Relaxed surfaces of KBa2LiIr2O9 (P63/mmc)

Miller indices refer to the conventional cell with roughly a = 5.8 Å, c = 14.3 Å. A slab's termination, or an adsorbate's site, needn't be the most stable one. Unless it was free, the lattice is the bulk crystal's, which may come from another functional.

A (10-10) slab (12 Ba, 12 Ir, 6 K, 6 Li and 54 O atoms), relaxed in r2SCAN:
90
Lattice="5.818 0 0 0 14.0753 0 0 0 30.9157" pbc="T T F"
K 0 3.299 7.976
O 2.909 3.538 8.124
Li 0 6.836 8.412
O 1.546 5.98 8.757
O 4.272 5.98 8.757
O 1.54 1.145 8.877
O 4.278 1.145 8.877
Ir 2.909 4.943 9.502
Ir 2.909 2.16 9.558
O 0 8.205 9.638
O 0 12.908 9.675
Ba 2.909 12.946 9.721
Ba 2.909 8.278 9.787
O 1.625 3.595 10.271
O 4.193 3.595 10.271
O 1.295 10.552 10.507
O 4.523 10.552 10.507
O 2.909 5.93 11.117
O 2.909 1.216 11.2
Ba 0 1.323 11.238
Ir 0 9.191 11.234
Ir 0 11.933 11.226
Ba 0 5.656 11.315
O 1.364 8.179 12.02
O 4.454 8.179 12.02
O 1.373 12.927 12.024
O 4.445 12.927 12.024
O 0 10.536 12.722
Li 2.909 0.055 12.947
K 2.909 3.513 12.914
K 2.909 10.574 12.944
Li 2.909 6.987 12.961
O 0 3.507 13.162
O 1.368 5.884 13.84
O 4.45 5.884 13.84
O 1.368 1.131 13.854
O 4.45 1.131 13.854
Ir 0 2.119 14.635
Ir 0 4.897 14.637
Ba 0 8.351 14.596
Ba 0 12.749 14.591
O 2.909 8.18 14.695
O 2.909 12.924 14.704
O 1.273 3.512 15.368
O 4.545 3.512 15.368
O 1.636 10.55 15.548
O 4.182 10.55 15.548
O 0 1.142 16.221
O 0 5.886 16.212
Ba 2.909 1.314 16.32
Ba 2.909 5.711 16.325
Ir 2.909 9.156 16.28
Ir 2.909 11.935 16.279
O 1.541 8.169 17.062
O 4.277 8.169 17.062
O 1.541 12.921 17.076
O 4.277 12.921 17.076
O 2.909 10.545 17.754
K 0 3.536 17.972
Li 0 7.092 17.969
K 0 10.55 18.001
Li 0 14.025 17.955
O 2.909 3.498 18.194
O 1.545 1.141 18.896
O 4.273 1.141 18.896
O 1.536 5.889 18.891
O 4.282 5.889 18.891
Ba 2.909 12.694 19.6
Ir 2.909 2.153 19.682
Ir 2.909 4.895 19.689
O 0 8.254 19.716
Ba 2.909 8.361 19.677
O 0 12.968 19.799
O 1.614 3.514 20.409
O 4.204 3.514 20.409
O 1.284 10.632 20.645
O 4.534 10.632 20.645
Ba 0 1.24 21.128
Ba 0 5.908 21.195
O 2.909 5.87 21.241
O 2.909 1.168 21.278
Ir 0 9.198 21.358
Ir 0 11.981 21.413
O 1.369 8.183 22.039
O 4.449 8.183 22.039
O 1.363 13.017 22.159
O 4.455 13.017 22.159
Li 2.909 13.874 22.503
O 0 10.575 22.792
K 2.909 10.336 22.94

A (10-10) slab (12 Ba, 12 Ir, 6 K, 6 Li and 54 O atoms, net moment 0.2 μB), relaxed in r2SCAN with the first 36 atoms held:
90
Lattice="5.818 0 0 0 14.0753 0 0 0 30.7063" pbc="T T F"
O 0 10.556 12.729
Li 2.909 0 12.939
K 2.909 3.519 12.939
Li 2.909 7.038 12.939
K 2.909 10.556 12.939
O 0 3.519 13.148
O 1.368 1.144 13.828
O 4.45 1.144 13.828
O 1.368 5.894 13.828
O 4.45 5.894 13.828
Ir 0 2.129 14.618
Ir 0 4.908 14.618
Ba 0 8.356 14.618
Ba 0 12.757 14.618
O 2.909 8.181 14.717
O 2.909 12.932 14.717
O 1.273 3.519 15.353
O 4.545 3.519 15.353
O 1.636 10.556 15.562
O 4.182 10.556 15.562
O 0 1.144 16.198
O 0 5.894 16.198
Ba 2.909 1.318 16.298
Ba 2.909 5.719 16.298
Ir 2.909 9.167 16.298
Ir 2.909 11.946 16.298
O 1.541 8.181 17.088
O 4.277 8.181 17.088
O 1.541 12.932 17.088
O 4.277 12.932 17.088
O 2.909 10.556 17.768
Li 0 0 17.977
K 0 3.519 17.977
Li 0 7.038 17.977
K 0 10.556 17.977
O 2.909 3.519 18.186
K 0 3.521 8.021
O 2.909 3.52 8.053
K 0 10.557 8.158
Li 0 0.223 8.472
Li 0 6.816 8.473
O 1.538 1.11 8.733
O 4.28 1.11 8.733
O 1.538 5.93 8.734
O 4.28 5.93 8.734
Ir 2.909 2.142 9.475
Ir 2.909 4.898 9.476
O 0 8.301 9.47
O 0 12.813 9.469
Ba 2.909 8.21 9.839
Ba 2.909 12.904 9.839
O 1.631 3.52 10.215
O 4.187 3.52 10.215
O 1.362 10.557 10.336
O 4.456 10.557 10.336
O 2.909 1.186 11.103
O 2.909 5.854 11.104
Ir 0 9.282 11.166
Ir 0 11.833 11.166
Ba 0 1.315 11.356
Ba 0 5.724 11.357
O 1.331 8.18 11.941
O 4.487 8.18 11.941
O 1.331 12.935 11.94
O 4.487 12.935 11.94
O 1.532 1.158 18.861
O 4.286 1.158 18.861
O 1.531 5.879 18.856
O 4.287 5.879 18.856
Ir 2.909 2.142 19.665
Ir 2.909 4.898 19.662
Ba 2.909 8.403 19.708
Ba 2.909 12.712 19.711
O 0 8.152 19.79
O 0 12.943 19.774
O 1.614 3.522 20.397
O 4.204 3.522 20.397
O 1.223 10.551 20.606
O 4.595 10.551 20.606
O 2.909 1.148 21.208
Ba 0 1.218 21.17
Ba 0 5.808 21.162
O 2.909 5.898 21.202
Ir 0 9.148 21.42
Ir 0 11.964 21.409
O 1.389 8.223 22.038
O 4.429 8.223 22.038
O 1.382 12.908 22.03
O 4.436 12.908 22.03
O 0 10.561 22.739

A (0001) slab (8 Ba, 8 Ir, 4 K, 4 Li and 36 O atoms), relaxed in r2SCAN:
60
Lattice="5.818 0 0 0 10.0771 0 0 0 29.8753" pbc="T T F"
Li 0 0.006 8.55
O 2.909 6.837 9.045
O 1.522 9.214 9.017
O 4.296 9.214 9.017
O 0 1.735 9.072
O 1.374 4.138 9.108
O 4.444 4.138 9.108
Ba 2.909 1.761 9.422
Ba 0 6.636 9.358
Ir 0 3.346 10.021
Ir 2.909 8.411 9.965
O 1.287 2.6 11.448
O 4.531 2.6 11.448
O 0 4.831 11.422
K 2.909 5.046 11.4
O 1.632 7.674 11.369
O 4.186 7.674 11.369
O 2.909 9.888 11.401
K 0 10.076 11.564
Ir 0 3.355 12.811
Ir 2.909 8.4 12.767
Ba 2.909 1.684 13.639
Ba 0 6.711 13.652
O 2.909 6.813 13.748
O 0 1.784 13.817
O 1.364 4.159 13.795
O 4.454 4.159 13.795
O 1.541 9.171 13.776
O 4.277 9.171 13.776
Li 2.909 5.03 14.902
Li 0 0.008 14.974
O 1.545 0.879 16.081
O 4.273 0.879 16.081
O 2.909 3.254 16.06
O 1.368 5.944 16.101
O 4.45 5.944 16.101
O 0 8.302 16.129
Ba 0 3.354 16.238
Ba 2.909 8.404 16.225
Ir 2.909 1.683 17.066
Ir 0 6.715 17.11
K 2.909 5.039 18.313
O 1.622 2.438 18.428
O 4.196 2.438 18.428
O 2.909 0.207 18.455
O 0 5.228 18.476
O 1.277 7.441 18.507
O 4.541 7.441 18.507
K 0 10.069 18.477
Ir 2.909 1.692 19.856
Ir 0 6.704 19.912
Ba 0 3.277 20.455
Ba 2.909 8.479 20.519
O 1.535 0.9 20.769
O 4.283 0.9 20.769
O 2.909 3.303 20.805
O 0 8.278 20.832
O 1.387 5.901 20.86
O 4.431 5.901 20.86
Li 2.909 5.032 21.327

A (21-30) slab (24 Ba, 24 Ir, 12 K, 12 Li and 108 O atoms), relaxed in r2SCAN:
180
Lattice="14.0753 0 0 0 15.393 0 0 0 28.7352" pbc="T T F"
O 3.529 12.629 7.993
O 1.117 11.034 8.236
O 5.979 11.101 8.233
O 8.126 9.294 8.551
O 12.981 9.335 8.557
K 3.284 15.351 8.684
O 10.566 7.768 8.914
O 1.109 13.624 9.086
O 5.937 13.697 9.054
Li 6.829 15.244 9.132
Ir 2.148 12.122 9.288
Ir 4.911 12.152 9.284
Ba 8.265 11.932 9.441
Ba 12.907 11.999 9.414
O 3.57 10.675 9.593
O 10.547 10.154 9.672
O 3.54 2.768 9.786
Ir 9.167 8.691 9.926
Ir 11.95 8.717 9.931
O 1.131 1.228 10.02
O 5.987 1.244 9.954
Ba 1.196 9.003 10.013
Ba 5.834 9.02 9.998
O 8.138 7.161 10.289
O 12.998 7.196 10.291
O 8.201 14.836 10.297
O 3.525 13.132 10.45
O 12.918 14.783 10.371
K 10.562 5.677 10.62
K 3.525 5.391 10.667
O 10.545 13.295 10.707
O 1.168 11.571 10.848
O 5.901 11.626 10.843
O 1.118 3.844 10.894
O 5.978 3.838 10.858
Li 7.065 5.601 10.899
Li 14.057 5.598 10.894
Ir 2.144 2.294 11.112
Ir 4.947 2.296 11.089
O 8.188 9.781 11.167
O 12.913 9.805 11.177
Ba 12.921 2.036 11.313
O 3.554 0.852 11.37
Ba 8.259 2.096 11.383
O 10.559 8.228 11.377
O 10.553 0.349 11.545
O 3.505 8.163 11.646
O 1.175 6.662 11.847
O 5.847 6.684 11.81
Ba 1.331 14.306 11.768
Ir 9.176 14.287 11.796
Ir 11.917 14.269 11.821
Ba 5.642 14.282 11.865
O 12.875 4.82 12.122
O 12.904 12.717 12.144
O 8.162 12.75 12.097
O 3.575 3.245 12.24
O 8.203 4.855 12.194
K 10.564 10.947 12.441
Li 0.005 11.011 12.448
K 3.514 11.045 12.435
O 10.537 3.399 12.545
Li 7.029 11.012 12.459
O 5.906 1.738 12.625
O 1.192 1.749 12.661
O 1.138 9.241 12.799
O 5.879 9.262 12.776
O 8.166 15.325 12.991
O 12.911 15.312 13.03
Ir 2.136 7.689 13.069
Ir 4.896 7.7 13.05
Ba 8.384 7.75 13.097
Ba 12.726 7.75 13.102
O 10.511 13.792 13.225
O 3.523 6.245 13.342
O 10.559 5.806 13.424
Ir 9.175 4.368 13.713
Ir 11.936 4.352 13.663
O 3.534 13.72 13.659
Ba 1.346 4.361 13.762
Ba 5.696 4.372 13.762
O 1.149 12.184 13.854
O 5.915 12.202 13.915
O 8.188 2.813 14.023
O 12.923 2.795 13.969
O 3.519 8.661 14.17
O 8.187 10.439 14.187
O 12.94 10.426 14.219
K 3.526 1.156 14.3
K 10.564 1.043 14.435
Li 0.001 1.092 14.356
Li 7.039 1.107 14.379
O 1.149 7.153 14.548
O 5.903 7.166 14.516
O 10.557 8.931 14.566
O 1.15 14.779 14.712
O 12.952 5.39 14.82
O 5.886 14.797 14.766
O 8.187 5.409 14.881
Ir 2.138 13.224 15.022
Ba 8.384 13.231 14.973
Ba 12.733 13.22 14.973
O 10.571 3.872 15.076
Ir 4.898 13.24 15.072
O 3.521 11.786 15.311
O 10.561 11.347 15.394
O 3.474 3.8 15.511
Ba 1.347 9.842 15.638
Ba 5.688 9.842 15.633
O 1.128 2.267 15.744
O 5.873 2.28 15.705
Ir 9.174 9.903 15.666
Ir 11.933 9.892 15.685
O 8.175 8.351 15.936
O 12.917 8.33 15.959
O 8.23 0.45 16.075
O 12.943 0.461 16.111
O 3.499 14.193 16.191
K 10.552 6.547 16.3
K 3.526 6.645 16.294
Li 7.042 6.581 16.287
Li 14.067 6.58 16.276
O 1.165 12.737 16.541
O 10.612 14.347 16.496
O 1.124 4.842 16.638
O 5.867 4.875 16.591
O 5.837 12.772 16.613
Ir 2.139 3.305 16.939
Ir 4.879 3.323 16.914
Ba 12.679 3.31 16.87
O 8.213 10.93 16.888
O 12.884 10.908 16.925
Ba 8.369 3.286 16.967
O 10.542 9.429 17.089
O 3.515 1.85 17.19
Ba 1.221 0.103 17.352
Ba 5.884 0.163 17.422
O 10.592 1.347 17.365
O 3.522 9.364 17.358
O 1.15 7.811 17.568
O 5.875 7.787 17.558
Ir 9.181 15.298 17.623
Ir 11.984 15.296 17.646
Li 0.028 11.991 17.836
Li 7.019 11.994 17.841
O 8.155 13.748 17.841
O 8.205 6.022 17.887
O 12.939 5.966 17.892
O 13.015 13.754 17.877
O 3.507 4.297 18.028
K 3.525 11.915 18.115
K 10.563 12.201 18.068
O 10.563 4.46 18.286
O 1.163 2.756 18.438
O 5.881 2.809 18.364
O 1.1 10.431 18.446
O 5.96 10.397 18.444
O 8.168 0.971 18.715
Ba 8.234 8.589 18.722
Ba 12.872 8.572 18.737
O 13.024 0.955 18.781
Ir 2.13 8.901 18.81
Ir 4.913 8.875 18.804
O 10.578 14.824 18.949
O 10.607 6.917 19.142
O 3.509 7.438 19.063
Ba 5.869 5.593 19.321
Ba 1.228 5.66 19.294
Ir 9.186 5.47 19.448
Ir 11.948 5.44 19.451
Li 13.866 2.348 19.604
O 8.147 3.968 19.649
O 12.974 3.895 19.682
O 3.529 9.824 19.821
K 10.322 2.241 20.052
O 1.089 8.298 20.184
O 5.943 8.257 20.178
O 13.017 6.491 20.503
O 8.155 6.558 20.499
O 10.567 4.963 20.743

A (11-20) slab (16 Ba, 16 Ir, 8 K, 8 Li and 72 O atoms), relaxed in r2SCAN:
120
Lattice="10.0771 0 0 0 14.0753 0 0 0 27.2639" pbc="T T F"
O 4.104 1.082 8.017
O 4.105 5.957 8.017
O 5.973 8.119 8.017
O 5.972 12.995 8.017
O 2.518 3.52 8.079
O 7.559 10.557 8.079
Ir 3.244 2.126 9.247
Ir 3.245 4.913 9.247
Ir 6.833 9.164 9.247
Ir 6.833 11.95 9.247
O 1.686 1.089 9.319
O 4.723 3.519 9.266
O 1.686 5.95 9.319
O 8.392 8.127 9.319
O 5.354 10.557 9.266
O 8.391 12.988 9.319
Ba 6.499 1.211 9.383
K 0.135 3.52 9.354
Ba 6.5 5.827 9.383
Ba 3.578 8.249 9.383
K 9.942 10.557 9.354
Ba 3.577 12.865 9.383
Li 0 0.001 9.614
Li 0 7.038 9.614
O 2.512 3.519 10.58
O 7.565 10.557 10.58
O 4.087 1.151 10.673
O 9.135 1.18 10.733
O 4.088 5.888 10.673
O 9.135 5.859 10.733
O 0.942 8.218 10.733
O 5.99 8.188 10.673
O 0.942 12.897 10.733
O 5.989 12.926 10.673
O 7.638 3.52 10.832
O 2.44 10.557 10.832
Ir 8.369 2.14 12.135
O 9.841 3.52 12.141
Ir 8.37 4.9 12.135
Ir 1.708 9.177 12.135
O 0.236 10.557 12.141
Ir 1.708 11.937 12.135
Li 5.038 0.001 12.201
O 6.784 1.155 12.156
Ba 1.712 1.347 12.186
K 4.967 3.52 12.151
Ba 1.713 5.693 12.186
O 6.784 5.884 12.156
Li 5.039 7.038 12.201
O 3.293 8.193 12.156
Ba 8.365 8.384 12.186
K 5.11 10.557 12.151
Ba 8.365 12.73 12.186
O 3.293 12.922 12.156
O 7.631 3.52 13.407
O 2.446 10.557 13.407
O 9.171 1.142 13.482
O 9.171 5.897 13.482
O 0.906 8.179 13.482
O 0.906 12.935 13.482
O 4.133 1.142 13.782
O 4.133 5.897 13.782
O 5.944 8.179 13.782
O 5.944 12.935 13.782
O 2.592 3.52 13.856
O 7.485 10.557 13.856
Li 0 0.001 15.062
O 1.745 1.155 15.108
Ba 6.751 1.347 15.078
Ir 3.331 2.14 15.129
O 4.803 3.52 15.123
K 10.006 3.52 15.113
Ir 3.331 4.9 15.129
Ba 6.751 5.693 15.078
O 1.746 5.884 15.108
Li 0 7.038 15.062
O 8.332 8.193 15.108
Ba 3.326 8.384 15.078
Ir 6.746 9.177 15.129
K 0.072 10.557 15.113
O 5.275 10.557 15.123
Ir 6.746 11.937 15.129
Ba 3.326 12.73 15.078
O 8.331 12.922 15.108
O 2.599 3.52 16.432
O 7.478 10.557 16.432
O 4.096 1.18 16.531
O 4.097 5.859 16.53
O 5.981 8.218 16.531
O 5.98 12.897 16.53
O 9.126 1.151 16.591
O 9.126 5.888 16.591
O 0.951 8.188 16.591
O 0.951 12.926 16.591
O 7.551 3.519 16.684
O 2.527 10.557 16.684
Li 5.038 0.001 17.649
Li 5.039 7.038 17.649
O 6.724 1.089 17.945
Ba 1.461 1.211 17.88
K 5.174 3.52 17.909
Ba 1.461 5.827 17.88
O 6.725 5.95 17.945
O 3.353 8.127 17.945
Ba 8.616 8.249 17.88
K 4.903 10.557 17.909
Ba 8.616 12.865 17.88
O 3.353 12.988 17.945
Ir 8.283 2.126 18.017
O 9.761 3.519 17.998
Ir 8.283 4.913 18.017
Ir 1.794 9.164 18.017
O 0.316 10.557 17.998
Ir 1.794 11.95 18.017
O 9.143 1.082 19.247
O 7.557 3.52 19.185
O 9.143 5.957 19.247
O 0.934 8.119 19.247
O 2.52 10.557 19.185
O 0.934 12.995 19.247
